Relaxed structures: Pnma TaVO5(010) on P63/mmc MoTe2(0001)

1 cell of TaVO5(010) on 8 of MoTe2(0001), with [001] along [11-20]; the film is strained by +3.3% and +2.0% in the plane and −2.2% along its normal. The learned potential PET-MAD placed the film on the substrate, for up to three pairs of terminations. DFT then relaxed up to 6 Å on each side of the interface, with the rest of the substrate held and the rest of the film rigid, and the same atoms of each slab alone.

The interface (32 Mo, 70 O, 14 Ta, 64 Te and 14 V atoms), relaxed in r2SCAN+rVV10:
194
Lattice="7.0916 0 0 0 12.2831 0 0 0 60.48" pbc="T T F"
Te 1.768 1.024 7.123
Te 5.314 1.024 7.123
Te 3.541 4.094 7.123
Te 7.087 4.094 7.123
Te 1.768 7.165 7.123
Te 5.314 7.165 7.123
Te 3.541 10.236 7.123
Te 7.087 10.236 7.123
Mo 3.539 2.048 8.912
Mo 7.085 2.048 8.912
Mo 1.766 5.119 8.912
Mo 5.312 5.119 8.912
Mo 3.539 8.19 8.912
Mo 7.085 8.19 8.912
Mo 1.766 11.26 8.912
Mo 5.312 11.26 8.912
Te 1.767 1.024 10.706
Te 5.313 1.024 10.706
Te 3.54 4.094 10.706
Te 7.086 4.094 10.706
Te 1.767 7.165 10.706
Te 5.313 7.165 10.706
Te 3.54 10.236 10.706
Te 7.086 10.236 10.706
Te 0 2.047 14.184
Te 3.546 2.047 14.184
Te 1.773 5.118 14.184
Te 5.319 5.118 14.184
Te 0 8.189 14.184
Te 3.546 8.189 14.184
Te 1.773 11.259 14.184
Te 5.319 11.259 14.184
Mo 1.773 1.024 15.979
Mo 5.319 1.024 15.979
Mo 0 4.094 15.979
Mo 3.546 4.094 15.979
Mo 1.773 7.165 15.979
Mo 5.319 7.165 15.979
Mo 0 10.236 15.979
Mo 3.546 10.236 15.979
Te 0 2.047 17.775
Te 3.546 2.047 17.775
Te 1.773 5.118 17.775
Te 5.319 5.118 17.775
Te 0 8.189 17.775
Te 3.546 8.189 17.775
Te 1.773 11.259 17.775
Te 5.319 11.259 17.775
Te 1.773 1.024 21.304
Te 5.319 1.024 21.304
Te 0 4.094 21.304
Te 3.546 4.094 21.304
Te 1.773 7.165 21.304
Te 5.319 7.165 21.304
Te 0 10.236 21.304
Te 3.546 10.236 21.304
Mo 0 2.047 23.099
Mo 3.546 2.047 23.099
Mo 1.773 5.118 23.099
Mo 5.319 5.118 23.099
Mo 0 8.189 23.099
Mo 3.546 8.189 23.099
Mo 1.773 11.259 23.099
Mo 5.319 11.259 23.099
Te 1.773 1.024 24.894
Te 5.319 1.024 24.894
Te 0 4.094 24.894
Te 3.546 4.094 24.894
Te 1.773 7.165 24.894
Te 5.319 7.165 24.894
Te 0 10.236 24.894
Te 3.546 10.236 24.894
Te 0.013 2.046 28.367
Te 3.557 2.046 28.364
Te 1.784 5.127 28.356
Te 5.336 5.127 28.36
Te 0.007 8.193 28.373
Te 3.553 8.191 28.365
Te 1.773 11.262 28.37
Te 5.328 11.258 28.371
Mo 3.559 4.105 30.14
Mo 1.785 1.025 30.164
Mo 5.33 1.023 30.156
Mo 0.019 4.098 30.153
Mo 1.783 7.167 30.159
Mo 5.324 7.171 30.162
Mo 0.006 10.234 30.169
Mo 3.547 10.239 30.153
Te 0.009 2.052 31.948
Te 3.566 2.067 31.947
Te 5.334 5.113 31.937
Te 3.548 8.201 31.948
Te 1.793 5.117 31.951
Te 0.009 8.183 31.963
Te 1.781 11.26 31.955
Te 5.315 11.254 31.958
O 7.083 4.108 34.34
O 1.916 1.034 34.519
O 3.882 6.372 34.518
O 6.848 11.748 35.259
O 5.107 8.709 35.425
V 1.014 0.733 35.782
V 4.602 6.937 35.813
Ta 5.84 10.34 36.012
Ta 6.922 4.164 36.06
O 5.962 5.938 36.163
O 0.383 2.229 36.378
O 5.215 3.469 36.876
O 1.34 4.992 36.895
O 2.067 0.038 37.015
O 4.561 11.176 36.984
O 3.479 6.71 37.138
O 0.034 9.678 37.153
O 4.206 1.391 38.423
V 4.623 3.109 38.417
Ta 2.222 5.787 38.368
Ta 3.358 11.945 38.419
O 1.227 7.52 38.514
O 3.268 4.113 38.632
V 0.992 9.211 38.574
O 2.422 10.102 38.559
O 5.75 3.517 39.601
O 2.096 0.357 39.744
O 0.97 5.051 39.689
O 4.638 11.161 39.667
O 3.473 6.583 39.767
O 0.017 9.68 39.842
V 1.154 0.825 41.096
O 0.741 2.541 41.091
Ta 7.002 4.321 41.092
O 5.834 5.999 41.09
V 4.424 6.968 41.093
O 4.849 8.679 41.093
Ta 5.67 10.466 41.093
O 6.827 12.149 41.097
O 5.653 3.599 42.447
O 1.017 5.099 42.444
O 4.558 11.236 42.446
O 2.094 0.45 42.455
O 3.478 6.594 42.45
O 7.02 9.75 42.451
O 4.281 1.509 43.802
V 4.703 3.224 43.8
O 3.293 4.192 43.797
Ta 2.124 5.872 43.801
O 1.292 7.652 43.801
V 0.877 9.367 43.803
O 2.295 10.326 43.801
Ta 3.455 12.011 43.802
O 2.101 0.441 45.159
O 5.652 3.597 45.155
O 1.018 5.094 45.153
O 3.473 6.59 45.157
O 7.027 9.748 45.159
O 4.564 11.233 45.152
V 1.154 0.825 46.511
O 0.741 2.541 46.507
Ta 7.002 4.321 46.507
O 5.834 5.999 46.506
V 4.424 6.968 46.509
O 4.849 8.679 46.508
Ta 5.67 10.466 46.509
O 6.827 12.149 46.513
O 2.094 0.45 47.871
O 5.653 3.599 47.862
O 1.017 5.099 47.86
O 3.478 6.594 47.866
O 7.02 9.75 47.867
O 4.558 11.236 47.861
O 3.257 4.136 49.032
O 1.205 7.551 49.03
V 1.004 9.23 49.035
O 2.411 10.136 49.009
V 4.634 3.155 49.147
O 4.225 1.427 49.179
Ta 3.356 12.006 49.189
Ta 2.223 5.818 49.265
O 3.432 6.757 50.505
O 0.15 9.633 50.533
O 4.605 11.168 50.521
O 2.069 0.061 50.605
O 5.315 3.487 50.638
O 1.317 5.053 50.729
O 0.428 2.26 51.433
O 5.926 5.958 51.435
Ta 5.868 10.338 51.531
Ta 6.935 4.209 51.645
V 4.595 6.975 51.826
V 1.024 0.71 51.904
O 5.116 8.785 52.227
O 6.802 11.712 52.384
O 3.926 6.421 53.131
O 1.924 0.875 53.177
O 7.028 4.256 53.359

The strained slab of Pnma TaVO5(010) alone (70 O, 14 Ta and 14 V atoms), relaxed in r2SCAN+rVV10:
98
Lattice="7.0916 0 0 0 12.2831 0 0 0 33.6" pbc="T T F"
O 7.026 4.187 7.269
O 1.95 0.865 7.444
O 3.959 6.343 7.488
O 6.827 11.662 8.226
O 5.147 8.693 8.435
V 1.025 0.657 8.693
V 4.617 6.905 8.796
Ta 6.921 4.138 8.977
Ta 5.859 10.296 9.068
O 0.416 2.189 9.207
O 5.946 5.897 9.216
O 5.25 3.398 9.87
O 1.329 4.962 9.875
O 2.059 0.002 10
O 4.561 11.149 10.012
O 3.442 6.692 10.107
O 0.076 9.648 10.194
Ta 2.224 5.752 11.322
O 4.187 1.369 11.423
V 4.634 3.084 11.401
Ta 3.345 11.931 11.393
O 3.283 4.104 11.598
O 1.227 7.494 11.551
V 1.014 9.178 11.613
O 2.44 10.072 11.598
O 5.74 3.486 12.603
O 2.073 0.347 12.736
O 0.968 5.017 12.684
O 4.636 11.154 12.669
O 3.477 6.566 12.759
O 0.032 9.66 12.868
V 1.147 0.814 14.086
O 0.733 2.53 14.081
Ta 6.995 4.31 14.082
O 5.827 5.988 14.08
V 4.416 6.957 14.083
O 4.842 8.668 14.082
Ta 5.663 10.455 14.083
O 6.819 12.138 14.087
O 2.087 0.439 15.445
O 5.645 3.588 15.437
O 1.01 5.088 15.434
O 3.471 6.583 15.441
O 7.013 9.739 15.441
O 4.55 11.225 15.435
O 4.273 1.498 16.792
V 4.696 3.213 16.79
O 3.286 4.181 16.787
Ta 2.117 5.861 16.791
O 1.284 7.641 16.791
V 0.87 9.356 16.793
O 2.287 10.315 16.791
Ta 3.447 12 16.792
O 2.094 0.43 18.149
O 5.644 3.586 18.145
O 1.011 5.083 18.143
O 3.466 6.579 18.147
O 7.019 9.737 18.149
O 4.557 11.223 18.142
V 1.147 0.814 19.501
O 0.733 2.53 19.497
Ta 6.995 4.31 19.497
O 5.827 5.988 19.496
V 4.416 6.957 19.499
O 4.842 8.668 19.498
Ta 5.663 10.455 19.499
O 6.819 12.138 19.503
O 1.01 5.088 20.85
O 2.087 0.439 20.861
O 5.645 3.588 20.852
O 3.471 6.583 20.856
O 7.013 9.739 20.857
O 4.55 11.225 20.851
O 3.25 4.125 22.022
O 1.197 7.54 22.02
V 0.996 9.219 22.025
O 2.404 10.125 21.999
V 4.627 3.144 22.137
O 4.218 1.417 22.169
Ta 3.348 11.995 22.179
Ta 2.216 5.807 22.255
O 3.425 6.746 23.495
O 0.142 9.622 23.523
O 4.598 11.157 23.511
O 2.062 0.05 23.595
O 5.308 3.475 23.628
O 1.31 5.042 23.719
O 0.42 2.249 24.423
O 5.918 5.947 24.425
Ta 5.861 10.327 24.52
Ta 6.927 4.198 24.635
V 4.588 6.964 24.816
V 1.017 0.699 24.894
O 5.108 8.774 25.217
O 6.795 11.701 25.374
O 3.918 6.41 26.121
O 1.917 0.864 26.167
O 7.021 4.245 26.349
